Relaxed structures from a DFT study of SiH(NMe2)3 adsorbed on bare RuAl(110)

They can include metastable forms and reference structures, such as a clean host or a free molecule. Learned potentials proposed many of the starting structures, and made any amorphous part.

A slab (Al32C6H19N3Ru32Si), relaxed in r2SCAN+rVV10 with the first 32 atoms held:
93
Lattice="11.9071 0 0 -5.9535 8.4196 0 0 0 27" pbc="T T F"
Al 1.488 0 5
Al 4.465 0 5
Al 7.442 0 5
Al 10.419 0 5
Ru 0 2.105 5
Ru 2.977 2.105 5
Ru 5.954 2.105 5
Ru 8.93 2.105 5
Al -1.488 4.21 5
Al 1.488 4.21 5
Al 4.465 4.21 5
Al 7.442 4.21 5
Ru -2.977 6.315 5
Ru 0 6.315 5
Ru 2.977 6.315 5
Ru 5.954 6.315 5
Ru 0 0 7.105
Ru 2.977 0 7.105
Ru 5.954 0 7.105
Ru 8.93 0 7.105
Al -1.488 2.105 7.105
Al 1.488 2.105 7.105
Al 4.465 2.105 7.105
Al 7.442 2.105 7.105
Ru -2.977 4.21 7.105
Ru 0 4.21 7.105
Ru 2.977 4.21 7.105
Ru 5.954 4.21 7.105
Al -4.465 6.315 7.105
Al -1.488 6.315 7.105
Al 1.488 6.315 7.105
Al 4.465 6.315 7.105
Al 4.459 0.007 9.181
Al 7.447 0.009 9.19
Ru 0.001 2.101 9.19
Ru 2.974 2.111 9.199
Ru 5.949 2.111 9.191
Ru 8.939 2.104 9.184
Al -1.481 4.21 9.184
Al 1.481 4.21 9.207
Al 7.444 4.209 9.205
Ru -2.972 6.314 9.18
Ru -0.01 6.322 9.177
Ru 2.976 6.311 9.197
Ru 5.954 6.302 9.195
Al -4.469 8.415 9.19
Al 4.465 8.416 9.203
Al 4.465 4.212 9.251
Al 7.461 2.103 11.245
Al 1.47 6.347 11.209
Ru 2.989 0.009 11.283
Ru 5.921 0.021 11.262
Ru 8.923 0.013 11.325
Al 1.485 2.105 11.264
Al 10.43 2.085 11.282
Al 4.442 2.153 11.284
Ru -2.923 4.206 11.27
Ru -0.014 4.216 11.324
Al -4.431 6.315 11.26
Al -1.487 6.323 11.28
Al 4.452 6.297 11.271
Ru 5.965 8.399 11.289
Ru 6.008 4.215 11.351
Ru 2.96 4.246 11.521
H 1.458 4.63 12.326
H 6.264 3.4 13.093
H 2.952 7.755 13.177
H 6.155 5.142 13.706
H 1.554 6.797 13.822
H 0.827 2.313 13.903
Si 3.362 4.5 13.911
C 6.063 4.096 13.996
C 2.534 7.18 14.103
H 2.492 1.791 14.187
H 5.262 7.214 14.271
H 0.217 4.697 14.387
N 3.424 6.174 14.541
H 4.886 1.67 14.565
C 1.677 2.381 14.608
N 4.819 3.804 14.622
H 6.917 3.857 14.639
H 2.408 7.971 14.848
N 2.07 3.752 14.851
C 4.646 6.755 15.07
C 0.915 4.533 15.237
C 4.83 2.511 15.28
H 1.354 1.911 15.546
H 1.214 5.498 15.641
H 5.232 6 15.588
H 4.396 7.553 15.776
H 3.939 2.393 15.892
H 5.708 2.442 15.932
H 0.352 3.996 16.007

A slab (Al32C6H19N3Ru32Si), relaxed in r2SCAN+rVV10 with the first 32 atoms held:
93
Lattice="11.9071 0 0 -5.9535 8.4196 0 0 0 27" pbc="T T F"
Al 1.488 0 5
Al 4.465 0 5
Al 7.442 0 5
Al 10.419 0 5
Ru 0 2.105 5
Ru 2.977 2.105 5
Ru 5.954 2.105 5
Ru 8.93 2.105 5
Al -1.488 4.21 5
Al 1.488 4.21 5
Al 4.465 4.21 5
Al 7.442 4.21 5
Ru -2.977 6.315 5
Ru 0 6.315 5
Ru 2.977 6.315 5
Ru 5.954 6.315 5
Ru 0 0 7.105
Ru 2.977 0 7.105
Ru 5.954 0 7.105
Ru 8.93 0 7.105
Al -1.488 2.105 7.105
Al 1.488 2.105 7.105
Al 4.465 2.105 7.105
Al 7.442 2.105 7.105
Ru -2.977 4.21 7.105
Ru 0 4.21 7.105
Ru 2.977 4.21 7.105
Ru 5.954 4.21 7.105
Al -4.465 6.315 7.105
Al -1.488 6.315 7.105
Al 1.488 6.315 7.105
Al 4.465 6.315 7.105
Al 1.486 0 9.181
Al 7.443 0 9.181
Al 10.418 0.002 9.181
Ru -0.003 2.118 9.192
Ru 2.981 2.111 9.188
Ru 5.95 2.111 9.187
Ru 8.933 2.118 9.191
Al 1.47 4.208 9.217
Al 4.465 4.208 9.186
Al 7.461 4.209 9.217
Ru -2.979 6.303 9.189
Ru 0.003 6.302 9.188
Ru 2.982 6.306 9.186
Ru 5.948 6.306 9.187
Al -1.486 8.416 9.182
Al -1.489 4.211 9.27
Al 1.486 2.098 11.248
Al 7.444 2.104 11.244
Al -1.487 6.307 11.231
Al 1.499 6.319 11.246
Al 7.431 6.327 11.25
Ru 2.982 0.005 11.273
Ru 5.956 0.004 11.281
Ru 8.931 0.002 11.28
Ru 11.898 0.002 11.274
Al -1.49 2.125 11.251
Al 4.467 2.102 11.294
Ru 2.989 4.21 11.281
Ru 5.942 4.213 11.28
Al 4.463 6.319 11.296
Ru 0.022 4.219 11.468
Ru 8.907 4.222 11.47
H 10.412 2.111 13.843
N -3.009 4.288 13.793
N 0.026 4.281 13.792
H 2.069 3.764 13.89
H 6.853 3.778 13.889
H 0.972 2.384 14.045
H 7.944 2.393 14.042
H -4.231 5.989 13.995
H 1.257 5.976 14
H -2.513 6.356 13.987
H -0.459 6.353 13.98
C 1.124 3.427 14.328
C 7.797 3.437 14.327
Si -1.493 3.502 14.323
C -3.254 5.643 14.342
C 0.276 5.636 14.341
H 1.174 3.503 15.422
H 7.747 3.512 15.421
H -3.271 5.622 15.438
H 0.286 5.618 15.437
H 10.414 1.228 15.877
N -1.494 3.325 16.039
C 10.41 2.005 16.642
H -1.493 5.359 16.598
C -1.497 4.367 17.045
H -0.613 1.859 17.279
H 9.521 1.859 17.271
H -2.386 4.295 17.689
H -0.616 4.291 17.698

A slab (Al32C6H19N3Ru32Si), relaxed in r2SCAN+rVV10 with the first 32 atoms held:
93
Lattice="11.9071 0 0 -5.9535 8.4196 0 0 0 27" pbc="T T F"
Al 1.488 0 5
Al 4.465 0 5
Al 7.442 0 5
Al 10.419 0 5
Ru 0 2.105 5
Ru 2.977 2.105 5
Ru 5.954 2.105 5
Ru 8.93 2.105 5
Al -1.488 4.21 5
Al 1.488 4.21 5
Al 4.465 4.21 5
Al 7.442 4.21 5
Ru -2.977 6.315 5
Ru 0 6.315 5
Ru 2.977 6.315 5
Ru 5.954 6.315 5
Ru 0 0 7.105
Ru 2.977 0 7.105
Ru 5.954 0 7.105
Ru 8.93 0 7.105
Al -1.488 2.105 7.105
Al 1.488 2.105 7.105
Al 4.465 2.105 7.105
Al 7.442 2.105 7.105
Ru -2.977 4.21 7.105
Ru 0 4.21 7.105
Ru 2.977 4.21 7.105
Ru 5.954 4.21 7.105
Al -4.465 6.315 7.105
Al -1.488 6.315 7.105
Al 1.488 6.315 7.105
Al 4.465 6.315 7.105
Al 1.484 0.002 9.197
Al 4.468 0.003 9.189
Al 7.438 0.001 9.188
Al 10.425 -0.001 9.206
Ru 0 2.105 9.193
Ru 2.978 2.107 9.19
Ru 5.955 2.112 9.193
Ru 8.929 2.101 9.191
Al -1.492 4.207 9.185
Al 1.496 4.209 9.201
Al 4.46 4.213 9.203
Al 7.443 4.21 9.199
Ru -2.972 6.317 9.19
Ru -0.005 6.311 9.187
Ru 2.973 6.317 9.186
Ru 5.958 6.315 9.188
Al 4.471 6.332 11.244
Ru 8.906 0.002 11.288
Al 1.495 2.117 11.273
Al 4.462 2.096 11.278
Al 7.44 2.116 11.288
Al 10.419 2.09 11.278
Ru -2.954 4.207 11.285
Ru -0.017 4.21 11.279
Ru 2.982 4.214 11.334
Ru 5.947 4.204 11.314
Al -1.486 6.319 11.296
Al 1.479 6.301 11.261
Al 7.444 6.3 11.269
Ru -5.931 8.418 11.342
Ru -2.968 8.413 11.28
Ru 0.002 8.415 11.285
H 5.888 4.651 13.23
H -5.674 8.352 13.308
H 3.103 4.613 13.369
H 2.855 7.208 13.774
C -0.103 0.247 14.345
H 10.757 0.523 14.252
H 8.373 0.372 14.432
C 5.729 4.512 14.354
H 5.672 3.435 14.533
C 3.331 4.547 14.485
H 0.49 1.136 14.589
H 3.359 3.479 14.721
H -3.943 6.961 14.676
C 2.446 7.714 14.655
H 6.642 4.908 14.798
N 4.562 5.203 14.801
H 1.406 7.38 14.771
H 2.487 5.016 14.987
N 6.046 7.621 15.296
C -4.467 7.335 15.568
Si 4.738 6.613 15.802
N 3.242 7.427 15.832
H -3.946 8.243 15.898
H -4.379 6.588 16.36
H 8.94 0.882 16.787
C 2.862 8.227 16.981
H 5.105 6.216 17.186
H 1.81 8.055 17.239
H 3.47 7.966 17.848

A slab (Al32C6H19N3Ru32Si), relaxed in r2SCAN+rVV10 with the first 32 atoms held:
93
Lattice="11.9071 0 0 -5.9535 8.4196 0 0 0 27" pbc="T T F"
Al 1.488 0 5
Al 4.465 0 5
Al 7.442 0 5
Al 10.419 0 5
Ru 0 2.105 5
Ru 2.977 2.105 5
Ru 5.954 2.105 5
Ru 8.93 2.105 5
Al -1.488 4.21 5
Al 1.488 4.21 5
Al 4.465 4.21 5
Al 7.442 4.21 5
Ru -2.977 6.315 5
Ru 0 6.315 5
Ru 2.977 6.315 5
Ru 5.954 6.315 5
Ru 0 0 7.105
Ru 2.977 0 7.105
Ru 5.954 0 7.105
Ru 8.93 0 7.105
Al -1.488 2.105 7.105
Al 1.488 2.105 7.105
Al 4.465 2.105 7.105
Al 7.442 2.105 7.105
Ru -2.977 4.21 7.105
Ru 0 4.21 7.105
Ru 2.977 4.21 7.105
Ru 5.954 4.21 7.105
Al -4.465 6.315 7.105
Al -1.488 6.315 7.105
Al 1.488 6.315 7.105
Al 4.465 6.315 7.105
Al 1.475 0.009 9.2
Al 4.47 0.003 9.187
Al 10.435 -0.001 9.191
Ru -0.004 2.114 9.195
Ru 2.977 2.111 9.2
Ru 5.953 2.114 9.199
Ru 8.936 2.093 9.183
Al -1.51 4.209 9.192
Al 1.509 4.207 9.218
Al 4.446 4.207 9.246
Al 7.471 4.208 9.192
Ru -2.974 6.327 9.182
Ru -0.007 6.304 9.186
Ru 2.97 6.309 9.18
Ru 5.961 6.302 9.187
Al 1.479 8.415 9.184
Al 7.454 2.067 11.246
Al 4.473 6.294 11.194
Ru 2.984 0.007 11.273
Ru 11.895 0 11.34
Al 1.476 2.119 11.276
Al 4.468 2.12 11.266
Al 10.41 2.107 11.291
Ru -0.032 4.216 11.258
Ru 8.911 4.205 11.347
Al -4.462 6.328 11.252
Al -1.508 6.302 11.289
Al 1.477 6.302 11.26
Ru -0.012 8.398 11.285
Ru 2.976 8.403 11.253
Ru 5.963 4.202 11.44
Ru 2.968 4.229 11.493
H 7.405 3.819 12.363
H 5.818 7.592 13.237
H 6.277 1.605 13.56
Si 5.03 4.326 13.599
N 3.176 4.294 13.728
H 2.65 6.35 13.878
H 3.174 2.177 13.992
H 4.202 7.345 13.989
H 1.589 2.965 14.109
H -4.251 6.295 14.176
C 5.258 7.177 14.17
H 1.381 5.221 14.312
C 2.651 3.059 14.357
C 2.457 5.405 14.379
N 5.599 5.824 14.43
C 6.284 1.938 14.603
N 5.506 3.138 14.781
H 7.338 2.064 14.903
H 7.335 4.734 14.946
C 6.991 5.764 14.875
H 5.595 7.833 14.979
H 5.864 1.118 15.201
H 2.758 3.107 15.447
H 2.741 5.489 15.437
H 7.086 6.244 15.855
C 5.276 3.4 16.191
H 4.691 4.31 16.329
H 4.742 2.565 16.664
H 6.223 3.532 16.736

A slab (Al32C6H19N3Ru32Si), relaxed in r2SCAN+rVV10 with the first 32 atoms held:
93
Lattice="11.9071 0 0 -5.9535 8.4196 0 0 0 27" pbc="T T F"
Al 1.488 0 5
Al 4.465 0 5
Al 7.442 0 5
Al 10.419 0 5
Ru 0 2.105 5
Ru 2.977 2.105 5
Ru 5.954 2.105 5
Ru 8.93 2.105 5
Al -1.488 4.21 5
Al 1.488 4.21 5
Al 4.465 4.21 5
Al 7.442 4.21 5
Ru -2.977 6.315 5
Ru 0 6.315 5
Ru 2.977 6.315 5
Ru 5.954 6.315 5
Ru 0 0 7.105
Ru 2.977 0 7.105
Ru 5.954 0 7.105
Ru 8.93 0 7.105
Al -1.488 2.105 7.105
Al 1.488 2.105 7.105
Al 4.465 2.105 7.105
Al 7.442 2.105 7.105
Ru -2.977 4.21 7.105
Ru 0 4.21 7.105
Ru 2.977 4.21 7.105
Ru 5.954 4.21 7.105
Al -4.465 6.315 7.105
Al -1.488 6.315 7.105
Al 1.488 6.315 7.105
Al 4.465 6.315 7.105
Al 4.444 0.004 9.192
Ru 0.004 2.103 9.181
Ru 2.972 2.113 9.183
Ru 5.95 2.095 9.181
Ru 8.937 2.099 9.181
Al -1.483 4.212 9.179
Al 1.483 4.223 9.18
Al 4.469 4.201 9.197
Al 7.441 4.203 9.179
Ru -2.971 6.309 9.179
Ru -0.01 6.327 9.182
Ru 3 6.32 9.224
Ru 5.936 6.312 9.227
Al -4.454 8.416 9.189
Al 1.508 8.414 9.209
Al 4.459 8.416 9.256
Al -1.458 2.105 11.227
Al 7.45 2.085 11.248
Al 7.449 6.283 11.224
Al 1.477 6.354 11.232
Ru 2.935 0 11.336
Ru 5.921 0.01 11.258
Al 1.466 2.119 11.264
Al 4.438 2.08 11.281
Ru 5.979 4.129 11.283
Ru -2.955 4.21 11.258
Ru -0.012 4.239 11.276
Ru 2.947 4.177 11.263
Al -1.505 6.343 11.292
Al 4.483 6.268 11.409
Ru 8.914 0.036 11.454
Ru 11.903 0.003 11.455
H -4.52 8.002 12.359
H 5.918 4.49 13.492
Si 4.807 7.972 13.479
H 2.521 5.593 13.635
N 4.576 6.139 13.584
N 9.09 0.302 13.682
H 10.171 2.144 13.819
H 6.693 6.084 13.817
H 3.664 4.285 13.912
H 8.412 2.294 13.957
C 5.815 5.471 14.012
H 1.162 1.178 14.118
C 3.463 5.345 14.122
H 1.703 7.192 14.057
C 9.273 1.669 14.219
H 7.084 0.41 14.282
C 1.99 8.167 14.425
N 5.658 8.351 14.947
C 0.768 0.896 15.093
H 5.791 5.253 15.087
H 3.344 5.458 15.207
H 9.37 1.632 15.312
H 2.211 8.108 15.5
H 0.424 1.811 15.603
H 1.594 0.48 15.687
H 4.34 7.183 16.095
C 5.136 7.918 16.225
H 10.68 0.335 16.814
H 5.924 7.452 16.833

A slab (Al32C6H19N3Ru32Si), relaxed in r2SCAN+rVV10 with the first 32 atoms held:
93
Lattice="11.9071 0 0 -5.9535 8.4196 0 0 0 27" pbc="T T F"
Al 1.488 0 5
Al 4.465 0 5
Al 7.442 0 5
Al 10.419 0 5
Ru 0 2.105 5
Ru 2.977 2.105 5
Ru 5.954 2.105 5
Ru 8.93 2.105 5
Al -1.488 4.21 5
Al 1.488 4.21 5
Al 4.465 4.21 5
Al 7.442 4.21 5
Ru -2.977 6.315 5
Ru 0 6.315 5
Ru 2.977 6.315 5
Ru 5.954 6.315 5
Ru 0 0 7.105
Ru 2.977 0 7.105
Ru 5.954 0 7.105
Ru 8.93 0 7.105
Al -1.488 2.105 7.105
Al 1.488 2.105 7.105
Al 4.465 2.105 7.105
Al 7.442 2.105 7.105
Ru -2.977 4.21 7.105
Ru 0 4.21 7.105
Ru 2.977 4.21 7.105
Ru 5.954 4.21 7.105
Al -4.465 6.315 7.105
Al -1.488 6.315 7.105
Al 1.488 6.315 7.105
Al 4.465 6.315 7.105
Al 4.466 0.005 9.216
Al 7.437 0.006 9.236
Ru 0.008 2.107 9.168
Ru 2.954 2.112 9.162
Ru 5.952 2.115 9.185
Ru 8.949 2.098 9.168
Al -1.48 4.213 9.195
Al 1.475 4.225 9.188
Al 4.473 4.22 9.213
Al 7.439 4.21 9.233
Ru -2.971 6.306 9.204
Ru -0.005 6.334 9.209
Ru 2.97 6.318 9.207
Ru 5.957 6.291 9.19
Al -4.473 8.407 9.179
Al 4.483 8.405 9.199
Al 4.383 2.128 11.146
Al -1.448 2.086 11.221
Al 7.512 2.119 11.179
Al 1.477 2.121 11.261
Ru -2.931 4.218 11.312
Ru 0.006 4.226 11.298
Ru 2.931 4.265 11.27
Al 7.416 6.243 11.273
Al 4.512 6.301 11.269
Al -1.461 6.353 11.283
Al 1.433 6.394 11.304
Ru -5.898 8.407 11.29
Ru -3.02 8.399 11.306
Ru 3.027 8.39 11.316
Ru 5.9 4.133 11.449
Ru 5.956 0.196 11.556
H 4.377 0.422 12.279
H 9.334 0.307 13.266
H 8.768 3.534 13.304
Si 6.344 1.522 13.624
H 3.719 2.291 13.614
N 5.631 3.277 13.593
H 3.663 4.065 13.741
C 4.217 3.164 14.041
H 7.173 4.651 14.103
H -1.825 8.067 14.056
C 8.726 0.484 14.217
N 8.012 1.735 14.199
H 9.927 2.566 14.237
C 8.882 2.88 14.219
H 2.097 8.06 14.35
C 6.215 4.312 14.48
H 5.543 5.174 14.494
H 9.486 0.467 15.005
N 5.652 0.739 15.019
H 4.168 3.059 15.133
H 8.705 3.54 15.073
C -1.478 8.316 15.057
H 6.321 3.94 15.509
H 3.649 0.387 15.595
H -1.263 7.373 15.578
C 6.103 1.029 16.37
H 7.007 1.635 16.354
H 6.319 0.099 16.914
H 5.328 1.564 16.941

The free adsorbate (C6H19N3Si), relaxed in r2SCAN+rVV10:
29
C6H19N3Si
Si 0 -0.567 -0.39
H 0.143 -1.826 -1.172
C 2.581 -0.262 -1.404
N 1.412 0.326 -0.789
C 1.661 1.643 -0.241
H 2.347 -1.253 -1.793
H 3.414 -0.362 -0.693
H 2.936 0.355 -2.24
H 2.442 1.625 0.532
H 0.751 2.047 0.205
H 1.99 2.341 -1.023
C 0.28 -2.359 1.702
N -0.246 -1.098 1.227
C -0.571 -0.187 2.304
H 0.505 -3.018 0.862
H -0.451 -2.869 2.343
H 1.2 -2.231 2.291
H -1.338 -0.616 2.962
H -0.957 0.752 1.904
H 0.305 0.042 2.929
C -1.321 1.435 -1.808
N -1.332 0.456 -0.74
C -2.674 0.183 -0.265
H -0.307 1.586 -2.174
H -1.711 2.4 -1.458
H -1.947 1.117 -2.653
H -3.326 -0.164 -1.079
H -2.656 -0.585 0.506
H -3.133 1.087 0.157

A slab (Al32C6H19N3Ru32Si), relaxed in rev-vdW-DF2 with the first 32 atoms held:
93
Lattice="11.9714 0 0 -5.9857 8.465 0 0 0 27.1458" pbc="T T F"
Al 1.496 0 5.027
Al 4.489 0 5.027
Al 7.482 0 5.027
Al 10.475 0 5.027
Ru 0 2.116 5.027
Ru 2.993 2.116 5.027
Ru 5.986 2.116 5.027
Ru 8.978 2.116 5.027
Al -1.496 4.233 5.027
Al 1.496 4.233 5.027
Al 4.489 4.233 5.027
Al 7.482 4.233 5.027
Ru -2.993 6.349 5.027
Ru 0 6.349 5.027
Ru 2.993 6.349 5.027
Ru 5.986 6.349 5.027
Ru 0 0 7.143
Ru 2.993 0 7.143
Ru 5.986 0 7.143
Ru 8.978 0 7.143
Al -1.496 2.116 7.143
Al 1.496 2.116 7.143
Al 4.489 2.116 7.143
Al 7.482 2.116 7.143
Ru -2.993 4.233 7.143
Ru 0 4.233 7.143
Ru 2.993 4.233 7.143
Ru 5.986 4.233 7.143
Al -4.489 6.349 7.143
Al -1.496 6.349 7.143
Al 1.496 6.349 7.143
Al 4.489 6.349 7.143
Al 1.494 0 9.225
Al 7.484 0 9.225
Al 10.474 0.001 9.224
Ru -0.003 2.131 9.239
Ru 2.996 2.124 9.237
Ru 5.983 2.124 9.236
Ru 8.981 2.13 9.238
Al 4.489 4.231 9.227
Ru -2.994 6.336 9.237
Ru 0.002 6.336 9.237
Ru 2.997 6.34 9.235
Ru 5.981 6.339 9.236
Al -1.495 8.463 9.225
Al -1.497 4.234 9.32
Al 1.474 4.231 9.263
Al 7.505 4.231 9.263
Ru 2.997 0.007 11.315
Ru 5.987 0.006 11.323
Ru 8.981 0.002 11.323
Ru 11.963 0.002 11.317
Al -1.497 2.134 11.324
Al 1.492 2.11 11.326
Al 7.486 2.114 11.322
Ru 3.007 4.234 11.323
Ru 5.972 4.236 11.322
Al -1.496 6.346 11.307
Al -4.5 6.362 11.328
Al 1.506 6.357 11.325
Al 4.491 2.114 11.376
Al 4.488 6.355 11.378
Ru 0.022 4.244 11.52
Ru 8.955 4.246 11.52
H 10.467 2.115 13.849
H 6.886 3.811 13.948
N -3.027 4.312 13.851
N 0.028 4.305 13.851
H 2.083 3.795 13.952
H -2.515 6.389 14.027
H -0.474 6.385 14.023
H 0.983 2.399 14.104
H 7.979 2.411 14.102
H -4.247 6.028 14.066
H 1.256 6.014 14.074
Si -1.502 3.502 14.364
C 1.131 3.451 14.391
C 7.836 3.463 14.389
C -3.259 5.675 14.4
C 0.263 5.667 14.401
H 1.179 3.525 15.495
H 7.786 3.537 15.492
H -3.258 5.662 15.506
H 0.254 5.654 15.507
H 10.471 1.173 15.841
N -1.503 3.272 16.085
C 10.47 1.927 16.64
H -1.505 5.298 16.706
C -1.505 4.285 17.126
H -0.608 1.756 17.272
H 9.577 1.754 17.272
H -2.397 4.19 17.776
H -0.615 4.191 17.779

A slab (Al32C6H19N3Ru32Si), relaxed in vdW-DF2 with the first 32 atoms held:
93
Lattice="12.2309 0 0 -6.1155 8.6486 0 0 0 27.7344" pbc="T T F"
Al 1.528 0 5.136
Al 4.586 0 5.136
Al 7.644 0 5.136
Al 10.702 0 5.136
Ru 0 2.162 5.136
Ru 3.058 2.162 5.136
Ru 6.116 2.162 5.136
Ru 9.173 2.162 5.136
Al -1.529 4.324 5.136
Al 1.529 4.324 5.136
Al 4.586 4.324 5.136
Al 7.644 4.324 5.136
Ru -3.058 6.487 5.136
Ru 0 6.487 5.136
Ru 3.058 6.487 5.136
Ru 6.116 6.487 5.136
Ru 0 0 7.298
Ru 3.058 0 7.298
Ru 6.116 0 7.298
Ru 9.173 0 7.298
Al -1.528 2.162 7.298
Al 1.529 2.162 7.298
Al 4.586 2.162 7.298
Al 7.644 2.162 7.298
Ru -3.058 4.324 7.298
Ru 0 4.324 7.298
Ru 3.058 4.324 7.298
Ru 6.116 4.324 7.298
Al -4.586 6.487 7.298
Al -1.528 6.487 7.298
Al 1.529 6.487 7.298
Al 4.586 6.487 7.298
Al 1.528 0 9.424
Al 7.646 0 9.424
Al 10.701 0.001 9.425
Ru -0.001 2.177 9.434
Ru 3.061 2.17 9.432
Ru 6.114 2.17 9.433
Ru 9.174 2.177 9.434
Al 4.587 4.323 9.422
Ru -3.058 6.472 9.434
Ru 0.002 6.472 9.434
Ru 3.062 6.478 9.432
Ru 6.112 6.477 9.432
Al -1.527 8.647 9.426
Al -1.528 4.325 9.518
Al 1.504 4.324 9.464
Al 7.67 4.324 9.464
Al -1.527 6.493 11.547
Ru 3.059 0.005 11.567
Ru 6.121 0.005 11.575
Al -1.528 2.161 11.552
Al 1.526 2.155 11.567
Al 4.588 2.154 11.616
Al 7.649 2.161 11.567
Ru 3.076 4.324 11.569
Ru 6.099 4.325 11.569
Al 1.536 6.488 11.566
Al 4.587 6.494 11.618
Al 7.638 6.492 11.57
Ru 3.055 8.645 11.574
Ru 6.114 8.644 11.568
Ru 0.013 4.329 11.746
Ru 9.164 4.33 11.743
H -1.544 2.233 14.379
H 2.063 3.884 14.395
H 7.117 3.964 14.408
N -3.033 4.413 14.404
N -0.007 4.381 14.394
H 1.235 6.099 14.511
H -4.229 6.164 14.502
H -2.502 6.491 14.508
H -0.482 6.472 14.512
H 0.995 2.486 14.573
H 8.154 2.544 14.595
C 1.145 3.526 14.866
Si -1.528 3.583 14.946
C 8.026 3.588 14.881
C -3.267 5.816 14.883
C 0.263 5.774 14.884
H 1.254 3.578 15.958
H 7.919 3.649 15.973
H 0.292 5.816 15.982
H -3.3 5.867 15.979
H 10.716 1.211 16.447
N -1.526 3.319 16.669
C 10.726 1.961 17.239
H -1.529 5.354 17.272
C -1.516 4.357 17.709
H -0.604 1.802 17.849
H 9.852 1.791 17.883
H -0.619 4.278 18.341
H -2.392 4.267 18.368

A slab (Al32C6H19N3Ru32Si), relaxed in rev-vdW-DF2 with the first 32 atoms held:
93
Lattice="11.9714 0 0 -5.9857 8.465 0 0 0 27.1458" pbc="T T F"
Al 1.496 0 5.027
Al 4.489 0 5.027
Al 7.482 0 5.027
Al 10.475 0 5.027
Ru 0 2.116 5.027
Ru 2.993 2.116 5.027
Ru 5.986 2.116 5.027
Ru 8.978 2.116 5.027
Al -1.496 4.233 5.027
Al 1.496 4.233 5.027
Al 4.489 4.233 5.027
Al 7.482 4.233 5.027
Ru -2.993 6.349 5.027
Ru 0 6.349 5.027
Ru 2.993 6.349 5.027
Ru 5.986 6.349 5.027
Ru 0 0 7.143
Ru 2.993 0 7.143
Ru 5.986 0 7.143
Ru 8.978 0 7.143
Al -1.496 2.116 7.143
Al 1.496 2.116 7.143
Al 4.489 2.116 7.143
Al 7.482 2.116 7.143
Ru -2.993 4.233 7.143
Ru 0 4.233 7.143
Ru 2.993 4.233 7.143
Ru 5.986 4.233 7.143
Al -4.489 6.349 7.143
Al -1.496 6.349 7.143
Al 1.496 6.349 7.143
Al 4.489 6.349 7.143
Al 1.484 0.009 9.243
Al 4.493 0.003 9.226
Al 10.492 0 9.233
Ru -0.003 2.127 9.246
Ru 2.994 2.125 9.248
Ru 5.986 2.127 9.246
Ru 8.984 2.106 9.231
Al -1.519 4.231 9.235
Al 7.504 4.231 9.242
Ru -0.006 6.336 9.234
Ru 2.986 6.341 9.227
Ru 5.994 6.335 9.234
Ru -2.99 6.36 9.231
Al 1.487 8.459 9.225
Al 1.522 4.23 9.265
Al 4.473 4.23 9.302
Ru 3.005 0.008 11.314
Al 4.498 2.132 11.343
Al 7.488 2.074 11.324
Ru -0.032 4.237 11.301
Al 1.486 6.336 11.341
Al 4.498 6.335 11.264
Al -4.491 6.37 11.33
Ru -0.016 8.441 11.32
Ru 2.988 8.45 11.293
Ru 11.959 0.008 11.379
Al 1.489 2.131 11.359
Al 10.46 2.121 11.377
Ru 8.955 4.231 11.387
Al -1.517 6.333 11.372
Ru 5.995 4.233 11.51
Ru 2.987 4.254 11.54
H 7.454 3.863 12.436
H 5.788 7.68 13.29
H 6.34 1.695 13.67
Si 5.1 4.383 13.693
N 3.222 4.309 13.786
H 3.302 2.178 14.029
H 2.63 6.357 13.961
H 4.174 7.378 14.054
H 1.681 2.911 14.173
H -4.285 6.428 14.208
C 5.244 7.251 14.239
C 2.749 3.045 14.411
H 1.389 5.174 14.389
C 2.467 5.393 14.454
N 5.637 5.912 14.515
C 6.274 1.967 14.735
N 5.604 3.235 14.917
C 7.039 5.9 14.942
H 7.411 4.874 15.044
H 5.559 7.937 15.043
H 7.306 1.978 15.144
H 5.723 1.149 15.244
H 2.865 3.085 15.509
H 2.753 5.474 15.521
H 7.139 6.423 15.909
C 5.375 3.507 16.328
H 4.853 4.464 16.465
H 4.772 2.705 16.798
H 6.331 3.564 16.887
